Relaxed structures: Rb5AgSe3

In Rb5AgSe3, every Rb atom was replaced by K, Cs or Tl. Each began in the structure of Rb5AgSe3, and the atoms and the lattice relaxed within its symmetry.

K5AgSe3 (P-62m), unstable to distortion according to a learned potential, relaxed in PBE (VASP):
{"group": "P-62m", "cell": {"a": 8.96, "c": 4.898}, "sites": [["Ag", "1a", 0, 0, 0], ["K", "2c", "1/3", "2/3", 0], ["K", "3g", 0, 0.7369, 0.5], ["Se", "3f", 0, 0.2944, 0]]}

K5AgSe3 (P-62m), held on the lattice of Rb5AgSe3, relaxed in PBE (VASP):
{"group": "P-62m", "cell": {"a": 9.291, "c": 5.129}, "sites": [["Ag", "1a", 0, 0, 0], ["K", "2c", "1/3", "2/3", 0], ["K", "3g", 0, 0.7516, 0.5], ["Se", "3f", 0, 0.287, 0]]}
